Relaxed point defects in NaSiSe2 (P2/c)

Each is one defect in a periodic cell, named by the atoms that it adds and removes. Nearby atoms may have rearranged, and its site needn't be the most stable one. Unless it was free, the lattice is the bulk crystal's, which may come from another functional.

Se in place of one Na atom (Na15Se33Si16, charge +1), loosely relaxed in r2SCAN+rVV10:
64
Lattice="8.9544 -7.9511 -0.0135 -8.9544 -7.9511 0.0135 6.3134 0 -11.386" pbc="T T T"
Se 13.044 -6.218 -11.363
Se -0.329 -9.755 -11.341
Se 4.217 -2.009 -11.301
Si 7.379 -7.826 -10.899
Si -1.514 -7.786 -10.82
Si 3.733 -6.374 -9.191
Si 3.713 -14.224 -9.055
Se 2.686 -12.285 -8.662
Se 2.305 -8.134 -8.663
Se 2.81 -4.337 -8.685
Na 4.66 -10.108 -8.6
Se 7.06 -8.175 -8.585
Se 11.363 -8.155 -8.51
Se -1.825 -8.137 -8.518
Na 9.227 -5.961 -8.54
Na 4.847 -2.06 -8.531
Se 6.734 -12.308 -8.375
Se 6.765 -4.347 -8.445
Si 5.767 -6.293 -8.061
Si 5.775 -14.291 -7.961
Se 0.486 -4.924 -7.984
Si 2.024 -7.905 -6.379
Si 11.07 -7.824 -6.199
Se 5.154 -9.901 -5.812
Se 0.788 -9.76 -5.757
Se 5.289 -6.167 -5.78
Se 0.89 -5.947 -5.839
Na 3.133 -11.998 -5.723
Na 7.465 -11.606 -5.704
Se 9.877 -9.768 -5.662
Se -3.508 -6.216 -5.651
Na 7.576 -4.11 -5.709
Se 5.313 -1.995 -5.749
Se 0.999 -13.966 -5.619
Na 3.176 -3.897 -5.613
Si 4.081 -8.08 -5.248
Si -4.749 -8.133 -5.147
Si 0.513 -9.764 -3.427
Si 0.551 -1.784 -3.344
Se -0.536 -11.673 -3.021
Se 3.728 -7.758 -2.962
Se -0.572 -3.682 -3.002
Na -2.914 -10.005 -2.869
Se -0.697 -7.819 -2.894
Na 1.625 -13.737 -2.836
Se 3.717 -11.615 -2.773
Na 6.037 -9.85 -2.816
Se -5.076 -7.849 -2.839
Se 8.276 -7.821 -2.784
Na 1.508 -5.693 -2.796
Se 3.665 -3.723 -2.705
Si 2.589 -9.747 -2.376
Si 2.622 -1.798 -2.274
Si -1.005 -8.127 -0.576
Si 7.981 -8.136 -0.468
Se 2.163 -13.902 -0.052
Se 2.246 -9.77 -0.069
Se -2.251 -6.198 -0.081
Se 2.168 -6.006 -0.054
Na -0.008 -11.974 -0.042
Se -2.12 -9.932 -0.004
Na -4.494 -4.018 -0.044
Na 0.046 -3.973 -0.012
Na 4.517 -4.043 -0.007

Se in place of one Na atom (Na15Se33Si16, charge +3), relaxed in r2SCAN+rVV10:
64
Lattice="8.9544 -7.9511 -0.0135 -8.9544 -7.9511 0.0135 6.3134 0 -11.386" pbc="T T T"
Na 1.791 -11.866 -11.354
Se 4.208 -1.912 -11.282
Se 4.345 -10.041 -11.208
Si 7.433 -7.871 -10.891
Si -1.572 -7.726 -10.865
Si 3.739 -14.093 -9.124
Si 3.72 -6.238 -9.103
Se 2.644 -4.354 -8.68
Se 6.935 -8.243 -8.576
Se 11.334 -7.936 -8.571
Na 0.315 -5.951 -8.578
Se 2.807 -12.029 -8.549
Se 6.663 -12.033 -8.547
Se 4.739 -10.217 -8.54
Se 2.534 -8.243 -8.516
Se -1.867 -7.938 -8.515
Na 9.162 -5.941 -8.5
Na 4.736 -2.187 -8.542
Se 6.824 -4.36 -8.411
Si 5.729 -14.095 -7.964
Si 5.746 -6.242 -7.987
Si 2.035 -7.869 -6.201
Si 11.042 -7.726 -6.219
Se 5.121 -10.051 -5.88
Se 5.264 -1.911 -5.805
Se 0.928 -13.886 -5.667
Na 7.681 -11.864 -5.734
Se 0.839 -9.791 -5.683
Se 9.867 -9.688 -5.716
Se 5.423 -6.265 -5.694
Se -3.547 -6.065 -5.675
Se 0.965 -6.025 -5.692
Na 3.138 -3.96 -5.661
Na 7.535 -3.948 -5.683
Na 3.025 -11.987 -5.547
Si 4.122 -8.113 -5.212
Si -4.773 -8.05 -5.184
Si 0.524 -9.769 -3.367
Si 0.543 -1.734 -3.387
Se -0.584 -11.65 -2.957
Na -2.952 -9.95 -2.972
Se -0.517 -3.657 -3.019
Se 3.907 -7.87 -2.909
Se -5.073 -7.771 -2.869
Na 1.58 -13.728 -2.849
Se 3.735 -11.653 -2.752
Se -0.754 -7.867 -2.8
Se 8.235 -7.769 -2.83
Na 1.577 -5.76 -2.849
Na 6.108 -9.949 -2.727
Se 3.673 -3.663 -2.685
Si 2.628 -9.771 -2.341
Si 2.616 -1.735 -2.32
Si -0.967 -8.109 -0.495
Si 7.931 -8.052 -0.518
Na 0.123 -11.989 -0.16
Se 2.228 -13.883 -0.023
Se 2.309 -9.796 -0.026
Se -6.71 -9.686 0.009
Se -2.262 -6.256 -0.009
Se 6.705 -6.068 -0.026
Se 2.202 -6.031 -0.006
Na 0.025 -3.964 -0.047
Na -4.382 -3.944 -0.023

Se in place of one Na atom (Na15Se33Si16, charge -1), relaxed in r2SCAN+rVV10:
64
Lattice="8.9544 -7.9511 -0.0135 -8.9544 -7.9511 0.0135 6.3134 0 -11.386" pbc="T T T"
Na 1.834 -11.88 -11.365
Se 8.486 -6.004 -11.384
Se 4.152 -9.907 -11.326
Se 4.059 -6.153 -11.318
Se 4.124 -2.08 -11.34
Na 1.516 -4.173 -11.133
Si -1.659 -7.813 -10.907
Si 7.363 -7.826 -10.85
Si 3.66 -14.196 -9.119
Si 3.722 -6.253 -9.002
Se 2.633 -12.262 -8.689
Se 6.61 -12.184 -8.583
Se -1.873 -8.056 -8.585
Se 11.349 -8.145 -8.556
Na 4.84 -2.096 -8.569
Na 4.629 -10.051 -8.518
Se 7.071 -8.151 -8.54
Se 2.375 -8.062 -8.489
Na 9.21 -5.964 -8.549
Se 0.277 -4.322 -8.547
Se 2.864 -4.241 -8.497
Se 6.828 -4.317 -8.41
Si 5.745 -14.191 -8.082
Si 5.808 -6.25 -7.968
Si 2.173 -7.815 -6.167
Si 11.06 -7.817 -6.245
Na -0.956 -4.166 -5.967
Se 5.308 -1.952 -5.759
Se 0.982 -13.945 -5.704
Na 3.154 -11.962 -5.681
Na -1.331 -11.858 -5.729
Se 5.347 -10.028 -5.744
Se 9.889 -9.754 -5.692
Se 0.911 -9.74 -5.686
Se 5.504 -6.254 -5.659
Se -3.534 -6.147 -5.749
Na 3.234 -4.005 -5.592
Se 1.202 -6.028 -5.417
Si 4.263 -8.199 -5.176
Si -4.751 -8.077 -5.207
Si 0.542 -9.703 -3.386
Si 0.537 -1.802 -3.388
Na 1.402 -13.74 -2.967
Se -0.595 -11.584 -3.016
Se -0.455 -3.763 -3.048
Na 6.055 -10.185 -2.858
Se 3.951 -7.916 -2.853
Se 8.142 -7.912 -2.858
Se -5.133 -7.762 -2.905
Na -2.904 -9.837 -2.84
Se -0.672 -7.765 -2.781
Se 3.609 -11.72 -2.664
Na 1.741 -5.791 -2.735
Se 3.735 -3.628 -2.691
Si 2.611 -9.764 -2.309
Si 2.604 -1.747 -2.307
Si 7.844 -8.199 -0.535
Si -1.046 -8.09 -0.48
Se 1.96 -13.983 -0.288
Na -0.079 -11.958 -0.097
Se 6.609 -6.25 -0.055
Se 2.22 -9.765 -0.017
Se -6.713 -9.743 0.006
Na 0.004 -4.012 -0.027

Se in place of one Na atom (Na15Se33Si16, charge -3), loosely relaxed in r2SCAN+rVV10:
64
Lattice="8.9544 -7.9511 -0.0135 -8.9544 -7.9511 0.0135 6.3134 0 -11.386" pbc="T T T"
Se 8.466 -5.988 -11.367
Na 1.804 -11.723 -11.345
Se 4.167 -9.892 -11.315
Se 8.507 -9.741 -11.344
Se 4.031 -6.15 -11.308
Si -1.744 -7.915 -10.979
Na 1.286 -4.3 -10.995
Si 7.343 -7.8 -10.818
Si 3.593 -14.354 -9.342
Si 3.72 -6.198 -8.98
Se 2.718 -12.354 -8.772
Se -1.89 -8.257 -8.714
Se 11.203 -8.167 -8.615
Na 4.74 -2.149 -8.595
Se 6.371 -12.464 -8.493
Na 4.657 -10.088 -8.497
Se 2.449 -8.073 -8.453
Se 7.041 -8.13 -8.516
Na 9.228 -5.961 -8.509
Se 2.77 -4.252 -8.514
Se -0.15 -4.434 -8.439
Se 6.832 -4.31 -8.43
Si 5.536 -14.596 -8.12
Si 5.803 -6.217 -7.939
Si 11.343 -7.653 -6.245
Si 2.244 -7.773 -6.137
Si -4.173 -7.456 -5.964
Na -1.291 -11.58 -5.808
Se -3.481 -9.617 -5.831
Na -1.174 -4.464 -5.837
Se 1.079 -13.864 -5.725
Se 5.396 -9.98 -5.729
Se 10.154 -9.638 -5.712
Na 3.343 -12.042 -5.572
Se 1.027 -9.707 -5.615
Se 5.553 -6.194 -5.624
Na 3.361 -3.809 -5.596
Se 1.319 -5.957 -5.424
Si 4.318 -8.153 -5.148
Se -3.397 -5.832 -4.677
Si 0.641 -1.857 -3.435
Si 0.556 -9.695 -3.325
Se -0.426 -3.79 -3.125
Na 1.517 -13.873 -2.996
Se -0.614 -11.56 -3.032
Na -3.009 -9.675 -2.96
Se 8.161 -7.991 -2.961
Na 6.072 -10.277 -2.893
Se -5.238 -7.872 -2.82
Se 3.974 -7.905 -2.825
Se -0.638 -7.741 -2.763
Na 1.783 -5.769 -2.732
Se 3.798 -3.688 -2.689
Se 3.594 -11.698 -2.561
Si 2.655 -1.763 -2.305
Si 2.617 -9.744 -2.245
Si 7.781 -8.257 -0.658
Si -1.048 -8.066 -0.471
Se 1.798 -14.014 -0.276
Se 6.472 -6.338 -0.278
Na -0.228 -12.054 -0.063
Na -0.075 -4.028 -0.095
Se -2.271 -2.119 -0.021
Se 2.071 -1.938 -0.028

Se in place of one Na atom (Na15Se33Si16, charge +2, atomic moments summing to 0.7 μB), loosely relaxed in r2SCAN+rVV10:
64
Lattice="8.9544 -7.9511 -0.0135 -8.9544 -7.9511 0.0135 6.3134 0 -11.386" pbc="T T T"
Se -0.386 -9.673 -11.362
Se 4.089 -6.244 -11.372
Se 4.225 -1.963 -11.287
Se 4.321 -10.001 -11.129
Si 7.488 -7.812 -10.851
Si -1.596 -7.721 -10.875
Si 3.581 -14.172 -9.146
Si 3.786 -6.226 -9.077
Se 2.547 -12.233 -8.681
Se 2.678 -4.349 -8.681
Se 11.317 -8.119 -8.56
Na 0.319 -5.944 -8.584
Se 6.57 -12.017 -8.516
Se 2.587 -8.217 -8.491
Se 7.2 -8.062 -8.527
Se -1.908 -7.9 -8.526
Na 9.181 -5.918 -8.54
Na 4.745 -2.172 -8.534
Se 4.774 -10.182 -8.428
Se 6.857 -4.254 -8.407
Si 5.605 -14.091 -8.019
Si 5.855 -6.192 -8.015
Si 2.069 -7.833 -6.199
Si 11.006 -7.799 -6.238
Se 5.137 -10.031 -5.837
Se 5.292 -1.906 -5.784
Na 2.977 -11.985 -5.69
Na 7.635 -11.919 -5.718
Se 0.854 -9.751 -5.682
Se 9.853 -9.766 -5.708
Se 5.461 -6.231 -5.712
Se -3.633 -6.074 -5.717
Se 0.984 -5.994 -5.698
Se 9.86 -6.015 -5.659
Na 3.174 -3.966 -5.69
Na 7.594 -3.948 -5.689
Si -4.806 -8.074 -5.189
Si 4.154 -8.074 -5.206
Si 0.55 -9.747 -3.361
Si 0.534 -1.769 -3.386
Se -0.555 -11.634 -2.959
Se -0.535 -3.683 -2.995
Na 1.581 -13.72 -2.856
Na -2.931 -9.921 -2.926
Se -5.104 -7.775 -2.875
Se 3.93 -7.847 -2.902
Na 1.57 -5.752 -2.879
Se 3.728 -11.634 -2.779
Se 8.234 -7.803 -2.84
Na 6.104 -9.952 -2.728
Se -0.721 -7.87 -2.738
Se 3.676 -3.646 -2.713
Si 2.644 -9.748 -2.324
Si 2.601 -1.739 -2.309
Si 7.918 -8.083 -0.53
Si -0.932 -8.12 -0.42
Na 0.058 -11.961 -0.123
Se 2.22 -5.988 -0.091
Se 2.178 -13.856 -0.03
Se 2.332 -9.771 -0.01
Se 6.661 -6.156 -0.045
Na -4.388 -3.967 -0.037
Na 0.052 -3.973 -0.016
Na 4.448 -3.941 -0.028

Se in place of one Na atom (Na15Se33Si16, charge -2, atomic moments summing to 0.6 μB), loosely relaxed in r2SCAN+rVV10:
64
Lattice="8.9544 -7.9511 -0.0135 -8.9544 -7.9511 0.0135 6.3134 0 -11.386" pbc="T T T"
Se 8.526 -9.735 -11.364
Se 8.5 -5.979 -11.381
Se 8.396 -1.983 -11.371
Na 1.854 -11.733 -11.338
Se 4.226 -9.915 -11.319
Se 4.039 -6.182 -11.334
Na 10.595 -11.99 -11.245
Si -1.663 -7.944 -10.905
Si 7.371 -7.782 -10.825
Si 3.583 -14.374 -9.332
Si 3.699 -6.252 -9.022
Se 2.753 -12.366 -8.738
Se -1.912 -8.314 -8.654
Se -0.206 -4.751 -8.663
Se 11.15 -8.16 -8.626
Se 2.696 -4.316 -8.596
Na 4.673 -2.183 -8.557
Na 4.673 -10.071 -8.516
Se 2.419 -8.117 -8.485
Se 7.052 -8.12 -8.524
Na 9.212 -5.902 -8.495
Se 6.362 -12.536 -8.424
Se 6.784 -4.296 -8.441
Si 5.489 -14.677 -8.076
Si 5.781 -6.22 -7.967
Si 11.274 -7.656 -6.259
Si 2.195 -7.773 -6.176
Si -4.248 -7.48 -5.928
Na -1.348 -11.606 -5.784
Se -3.537 -9.626 -5.782
Na -1.231 -4.504 -5.805
Se 1.027 -13.881 -5.682
Se 5.356 -9.97 -5.745
Se 10.131 -9.662 -5.699
Se 5.511 -6.198 -5.659
Na 3.288 -12.037 -5.614
Se 0.975 -9.699 -5.644
Na 3.354 -3.819 -5.6
Se 1.278 -5.925 -5.49
Si 4.271 -8.143 -5.17
Se -3.47 -5.839 -4.665
Si 0.639 -1.858 -3.417
Si 0.548 -9.686 -3.349
Se -0.465 -3.77 -3.117
Se -0.601 -11.56 -3.021
Na 1.536 -13.794 -2.906
Na 6.079 -10.189 -2.907
Na -3.02 -9.631 -2.917
Se 8.23 -7.936 -2.926
Se 3.948 -7.871 -2.847
Se -0.645 -7.739 -2.78
Na 1.752 -5.737 -2.762
Se -5.285 -7.838 -2.712
Se 3.798 -3.673 -2.682
Se 3.604 -11.662 -2.629
Si 2.61 -9.718 -2.272
Si 2.643 -1.771 -2.267
Si 7.858 -8.204 -0.636
Si -1.014 -8.076 -0.487
Se 6.551 -6.297 -0.256
Se 2.046 -14.021 -0.05
Na -0.109 -12.027 -0.074
Na -0.072 -4.054 -0.082
Se -2.197 -2.068 -0.005

Se in place of one Si atom (Na16Se33Si15, charge +2), relaxed in r2SCAN+rVV10:
64
Lattice="8.9544 -7.9511 -0.0135 -8.9544 -7.9511 0.0135 6.3134 0 -11.386" pbc="T T T"
Se -0.416 -9.668 -11.354
Se 12.926 -6.146 -11.363
Na 1.751 -11.785 -11.296
Se 4.157 -1.887 -11.29
Se 8.311 -10.101 -11.209
Si 7.206 -8.133 -10.866
Si -1.604 -7.707 -10.834
Si 3.7 -6.141 -9.174
Si 3.661 -14.156 -9.039
Na 4.514 -10.23 -8.718
Se 7.033 -4.434 -8.693
Se 2.71 -4.214 -8.747
Se 2.494 -12.301 -8.628
Se 6.935 -8.206 -8.584
Se 2.455 -8.065 -8.566
Na 4.905 -2.182 -8.557
Se 11.477 -8.181 -8.471
Se -1.872 -7.988 -8.516
Na 0.245 -5.749 -8.544
Na 9.274 -6.251 -8.36
Se 6.723 -12.113 -8.274
Si 5.79 -6.214 -8.182
Si 5.736 -14.097 -7.962
Si 2.144 -7.751 -6.302
Si 11.124 -7.858 -6.164
Se 5.361 -9.89 -6.051
Na -1.05 -11.732 -5.96
Se 5.534 -6.025 -5.89
Se 5.401 -2.013 -5.758
Na 3.211 -11.981 -5.73
Se 9.839 -9.752 -5.675
Se 1.186 -5.915 -5.661
Na 3.202 -3.858 -5.688
Se 1.152 -9.707 -5.609
Se -3.545 -6.19 -5.639
Na -1.316 -4.137 -5.568
Se 1.081 -13.992 -5.545
Se 4.312 -8.025 -5.165
Si -4.694 -8.169 -5.134
Si 0.528 -1.702 -3.363
Si 0.529 -9.696 -3.331
Se -0.468 -11.664 -3.134
Na -2.93 -10.17 -2.924
Se -0.791 -7.811 -2.901
Na 1.352 -5.643 -2.87
Se -0.615 -3.577 -2.935
Na 1.774 -13.655 -2.814
Se 3.778 -11.32 -2.796
Na 6.102 -9.709 -2.813
Se -4.991 -7.881 -2.821
Se 8.28 -7.703 -2.809
Se 3.566 -3.74 -2.649
Si 2.6 -1.759 -2.288
Si 2.474 -9.692 -2.048
Se 3.453 -7.546 -1.999
Si -1.159 -8.152 -0.621
Si 7.907 -8.031 -0.502
Na -0.214 -12.054 -0.098
Se -2.279 -9.953 -0.077
Se 2.347 -6.443 -0.124
Se -2.22 -6.152 -0.087
Na -4.361 -4.008 -0.124
Na -0.048 -3.827 -0.105
Se 2.122 -13.821 -0.009

Se in place of one Si atom (Na16Se33Si15, charge -2), loosely relaxed in r2SCAN+rVV10:
64
Lattice="8.9544 -7.9511 -0.0135 -8.9544 -7.9511 0.0135 6.3134 0 -11.386" pbc="T T T"
Na 6.318 -12.018 -11.384
Se 4.137 -9.973 -11.38
Se 8.59 -9.733 -11.338
Se 4.112 -1.98 -11.339
Si 7.304 -7.838 -10.881
Si -1.442 -8.075 -10.742
Si 3.544 -13.976 -9.218
Si 3.667 -6.164 -9.074
Se 2.375 -12.109 -8.985
Se 2.602 -4.245 -8.747
Na 4.562 -10.102 -8.558
Se -1.374 -8.62 -8.619
Se 6.948 -8.112 -8.577
Na 4.921 -1.915 -8.575
Se 2.405 -8.056 -8.532
Se 11.43 -7.984 -8.48
Na -0.006 -6.024 -8.519
Na 9.141 -5.96 -8.51
Se 6.622 -12.126 -8.419
Se 6.778 -4.275 -8.43
Si 5.727 -6.175 -7.992
Se 5.286 -13.998 -7.823
Si 2.105 -7.747 -6.224
Si 11.259 -7.601 -6.136
Na 3.202 -3.817 -5.858
Na -1.325 -11.54 -5.81
Se 5.316 -9.829 -5.779
Se 9.954 -9.563 -5.762
Se 1.119 -13.749 -5.651
Na 3.519 -12.127 -5.732
Se -3.601 -9.639 -5.736
Se 5.425 -6.108 -5.685
Se 1.03 -5.908 -5.691
Na -1.493 -4.239 -5.712
Se 1.015 -9.731 -5.637
Si 4.185 -8.038 -5.193
Si -4.564 -7.789 -4.923
Se -3.399 -5.952 -4.453
Si 0.57 -1.806 -3.466
Si 0.565 -9.72 -3.346
Se -0.589 -3.67 -3.105
Se -0.501 -11.644 -3.02
Se 3.708 -3.843 -2.99
Na -2.924 -9.986 -2.888
Na 6.066 -9.89 -2.861
Se 3.829 -7.755 -2.876
Na 1.502 -5.753 -2.898
Na 1.689 -13.748 -2.837
Se -0.73 -7.838 -2.841
Se 8.358 -7.837 -2.779
Se 3.693 -11.559 -2.721
Se -5.158 -8.004 -2.663
Si 2.606 -1.982 -2.408
Si 2.616 -9.685 -2.262
Si -1.071 -8.16 -0.543
Si 8.034 -8.196 -0.449
Na 4.454 -4.268 -0.338
Se 2.243 -2.096 -0.158
Se 6.782 -6.198 -0.094
Se 2.033 -5.994 -0.077
Na -4.543 -4.29 -0.081
Se -2.243 -6.196 0.002
Se -6.84 -6.132 0.001
Na -0.099 -3.979 -0.028

Se in place of one Si atom (Na16Se33Si15, charge -4), loosely relaxed in r2SCAN+rVV10:
64
Lattice="8.9544 -7.9511 -0.0135 -8.9544 -7.9511 0.0135 6.3134 0 -11.386" pbc="T T T"
Se 4.263 -9.993 -11.312
Se 4.116 -2.069 -11.306
Na 6.555 -11.909 -11.187
Na 10.1 -11.86 -10.857
Si 7.333 -7.76 -10.866
Si -2.076 -7.386 -10.26
Si 3.545 -14.075 -9.423
Si 3.783 -6.214 -9.088
Se 5.689 -13.7 -8.944
Se 2.525 -12.189 -8.772
Se 8.015 -11.363 -8.602
Na 5.215 -10.54 -8.559
Se -1.34 -8.593 -8.56
Se 2.554 -8.153 -8.567
Se 7.096 -8.108 -8.559
Se 2.774 -4.317 -8.623
Se 11.392 -8.042 -8.534
Na 0.207 -6.028 -8.516
Na 9.204 -5.947 -8.545
Na 4.967 -1.948 -8.541
Se 6.87 -4.241 -8.438
Si 5.859 -6.187 -8.071
Si 2.168 -7.845 -6.285
Si 11.124 -7.739 -6.198
Na -1.42 -4.361 -6.016
Se 9.794 -9.644 -5.813
Se 5.435 -6.189 -5.767
Na 3.192 -12.013 -5.673
Na -1.415 -11.731 -5.732
Se 5.337 -9.979 -5.743
Se -3.679 -9.775 -5.717
Se 0.942 -9.777 -5.733
Se 1.101 -6.032 -5.662
Na 3.147 -3.858 -5.739
Se 0.969 -13.894 -5.648
Si 4.238 -8.14 -5.265
Si -4.7 -7.886 -5.073
Se -3.642 -5.955 -5.148
Si 0.576 -1.879 -3.488
Si 0.559 -9.714 -3.424
Se -0.585 -3.777 -3.217
Se -0.523 -11.607 -3.002
Se 3.892 -7.805 -2.973
Na 1.593 -5.765 -2.88
Se 3.783 -3.856 -2.87
Na 1.573 -13.806 -2.836
Na 6.072 -10.071 -2.813
Na -2.944 -9.945 -2.849
Se -5.214 -7.992 -2.782
Se -0.714 -7.818 -2.827
Se 8.306 -7.93 -2.743
Se 3.644 -11.625 -2.595
Si 2.62 -9.673 -2.36
Si 2.57 -2.017 -2.33
Si -1.049 -8.114 -0.5
Si 7.804 -8.125 -0.42
Se 6.104 -6.452 -0.344
Se 2.03 -1.938 -0.186
Se 2.248 -9.627 -0.087
Se -6.907 -6.175 -0.052
Se 2.077 -5.933 -0.081
Na -0.058 -3.954 -0.113
Na -4.68 -11.599 0.007
Se -2.307 -6.203 -0.033

Se in place of one Si atom (Na16Se33Si15, charge +1, atomic moments summing to 0.6 μB), relaxed in r2SCAN+rVV10:
64
Lattice="8.9544 -7.9511 -0.0135 -8.9544 -7.9511 0.0135 6.3134 0 -11.386" pbc="T T T"
Se 12.935 -6.159 -11.381
Na 1.728 -11.815 -11.295
Se 4.165 -1.921 -11.298
Se 8.318 -10.039 -11.229
Si 7.233 -8.05 -10.838
Si -1.613 -7.734 -10.848
Si 3.69 -14.155 -9.054
Si 3.769 -6.103 -9.114
Se 7.127 -4.327 -8.843
Se 2.691 -4.208 -8.718
Se 2.557 -12.286 -8.632
Na 4.633 -10.203 -8.636
Na 4.917 -2.232 -8.556
Se 11.494 -8.176 -8.492
Se 6.957 -8.114 -8.544
Se -1.882 -8.025 -8.531
Na 9.298 -6.219 -8.467
Na 0.292 -5.861 -8.54
Se 2.586 -8.058 -8.446
Se 6.789 -12.16 -8.341
Si 5.879 -6.054 -8.148
Si 5.762 -14.106 -7.978
Si 2.203 -7.765 -6.177
Si 11.119 -7.844 -6.192
Na -1.096 -11.755 -6.01
Se 5.283 -9.945 -5.874
Se 5.634 -5.74 -5.93
Na 3.15 -11.977 -5.69
Se 9.863 -9.756 -5.688
Se -3.543 -6.16 -5.657
Na 3.221 -3.904 -5.709
Se 5.378 -1.982 -5.741
Se 1.043 -13.994 -5.596
Se 1.07 -9.702 -5.622
Se 1.165 -5.931 -5.629
Na -1.295 -4.064 -5.644
Si -4.705 -8.132 -5.147
Se 4.31 -8.046 -4.992
Si 0.513 -1.714 -3.381
Si 0.496 -9.744 -3.338
Se -0.54 -11.692 -3.141
Se -0.631 -3.59 -2.977
Na -2.944 -10.134 -2.886
Se -0.81 -7.848 -2.856
Na 1.329 -5.683 -2.851
Na 1.683 -13.685 -2.838
Na 6.019 -9.77 -2.799
Se -5.03 -7.856 -2.833
Se 8.244 -7.731 -2.825
Se 3.711 -11.466 -2.733
Se 3.56 -3.734 -2.666
Si 2.586 -1.759 -2.307
Se 3.445 -7.625 -2.247
Si 2.465 -9.736 -2.102
Si -1.149 -8.153 -0.56
Si 7.898 -8.056 -0.513
Se 2.31 -6.383 -0.15
Na -0.044 -3.898 -0.167
Na -0.19 -12.035 -0.09
Se 2.113 -13.855 -0.032
Se -2.261 -9.965 -0.01
Se -6.733 -9.685 0.01
Se -2.271 -6.172 -0.05
Na -4.414 -3.98 -0.048

Se in place of one Si atom (Na16Se33Si15, charge -1, atomic moments summing to 0.6 μB), loosely relaxed in r2SCAN+rVV10:
64
Lattice="8.9544 -7.9511 -0.0135 -8.9544 -7.9511 0.0135 6.3134 0 -11.386" pbc="T T T"
Se 4.148 -9.947 -11.364
Se 8.572 -9.716 -11.354
Se 4.057 -6.179 -11.381
Se 4.108 -1.986 -11.344
Si 7.316 -7.807 -10.88
Si -1.479 -8.03 -10.835
Si 3.7 -14.06 -9.154
Si 3.684 -6.166 -9.074
Se 2.606 -12.174 -8.779
Se -1.51 -8.572 -8.67
Se 2.611 -4.252 -8.722
Na 4.661 -10.063 -8.558
Se 6.997 -8.1 -8.571
Na 4.828 -2.107 -8.562
Se 6.75 -12.117 -8.479
Se 2.43 -8.075 -8.531
Se 11.515 -8.025 -8.474
Na 0.153 -6.023 -8.549
Na 9.211 -5.956 -8.546
Se 6.818 -4.281 -8.426
Se 5.691 -14.141 -7.969
Si 5.754 -6.18 -7.998
Si 2.101 -7.755 -6.223
Si 11.168 -7.67 -6.135
Se 5.285 -9.866 -5.766
Se 9.92 -9.651 -5.763
Na 3.212 -3.846 -5.792
Se 0.98 -13.853 -5.654
Na 3.194 -11.942 -5.681
Na -1.378 -11.679 -5.737
Se 0.942 -9.712 -5.663
Se -3.598 -9.628 -5.748
Se 5.412 -6.127 -5.697
Se 1.02 -5.919 -5.688
Na -1.493 -4.204 -5.69
Si 4.179 -8.058 -5.186
Si -4.673 -7.837 -4.957
Se -3.673 -5.859 -4.732
Si 0.561 -1.831 -3.454
Si 0.534 -9.692 -3.361
Se -0.584 -3.697 -3.066
Se -0.515 -11.622 -3.006
Na 1.664 -13.733 -2.852
Na -2.928 -9.963 -2.884
Na 6.053 -9.914 -2.867
Se 3.842 -7.752 -2.874
Na 1.528 -5.759 -2.892
Se 3.731 -3.827 -2.898
Se -0.754 -7.799 -2.842
Se 8.332 -7.85 -2.81
Se 3.649 -11.549 -2.718
Se -5.159 -7.962 -2.672
Si 2.617 -1.957 -2.396
Si 2.593 -9.66 -2.274
Si 7.996 -8.198 -0.497
Si -1.069 -8.127 -0.538
Na 4.489 -4.151 -0.167
Na 0.009 -11.956 -0.051
Se 6.789 -6.197 -0.054
Se 2.075 -5.977 -0.077
Na -4.526 -4.203 -0.073
Se 2.24 -2.051 -0.132
Se -6.85 -6.094 -0.005
Na -0.09 -3.99 -0.037

Se in place of one Si atom (Na16Se33Si15, charge -3, atomic moments summing to 0.6 μB), loosely relaxed in r2SCAN+rVV10:
64
Lattice="8.9544 -7.9511 -0.0135 -8.9544 -7.9511 0.0135 6.3134 0 -11.386" pbc="T T T"
Se 8.57 -9.727 -11.356
Se 13.131 -6.206 -11.384
Na 6.358 -12.032 -11.29
Se 4.126 -1.982 -11.342
Si 7.281 -7.844 -10.856
Si -1.44 -8.087 -10.754
Si 3.583 -13.986 -9.074
Si 3.655 -6.163 -9.071
Se 2.356 -12.118 -8.994
Se 2.577 -4.255 -8.753
Na 4.668 -10.222 -8.575
Se -1.423 -8.574 -8.623
Se 6.94 -8.088 -8.55
Se 7.059 -11.748 -8.53
Se 2.448 -8.094 -8.532
Se 11.321 -7.992 -8.517
Na -0.061 -5.972 -8.528
Na 9.121 -5.93 -8.525
Na 4.884 -1.831 -8.548
Se 6.772 -4.226 -8.438
Si 5.734 -6.139 -8.035
Se 5.2 -13.959 -7.61
Si 2.111 -7.759 -6.233
Si 11.26 -7.615 -6.181
Na 3.174 -3.803 -5.871
Na 3.558 -12.161 -5.756
Na -1.318 -11.582 -5.786
Se 5.326 -9.818 -5.768
Se 9.936 -9.572 -5.764
Na -1.567 -4.286 -5.793
Se -3.588 -9.669 -5.73
Se 1.019 -9.749 -5.652
Se 5.396 -6.099 -5.728
Se 1.021 -5.934 -5.699
Se 1.119 -13.769 -5.643
Si 4.184 -8.039 -5.192
Si -4.547 -7.775 -4.995
Se -3.378 -5.989 -4.35
Si 0.555 -1.828 -3.479
Si 0.576 -9.721 -3.358
Se -0.617 -3.689 -3.137
Se -0.491 -11.637 -2.999
Se 3.691 -3.875 -2.99
Na -2.95 -9.979 -2.887
Na 6.063 -9.896 -2.863
Se 3.826 -7.747 -2.874
Na 1.481 -5.758 -2.903
Na 1.699 -13.762 -2.839
Se 8.341 -7.854 -2.789
Se -0.718 -7.847 -2.84
Se 3.692 -11.551 -2.72
Se -5.199 -8.044 -2.714
Si 2.587 -2.008 -2.415
Si 2.616 -9.676 -2.266
Si -1.081 -8.173 -0.541
Si 8.036 -8.182 -0.45
Na 4.46 -4.317 -0.334
Se 2.245 -2.115 -0.162
Se 2.012 -6.009 -0.088
Na -4.58 -4.269 -0.073
Se -2.204 -9.974 -0.004
Se -6.809 -6.172 -0.04
Se -2.254 -6.206 0.004
Na -0.102 -3.983 -0.041
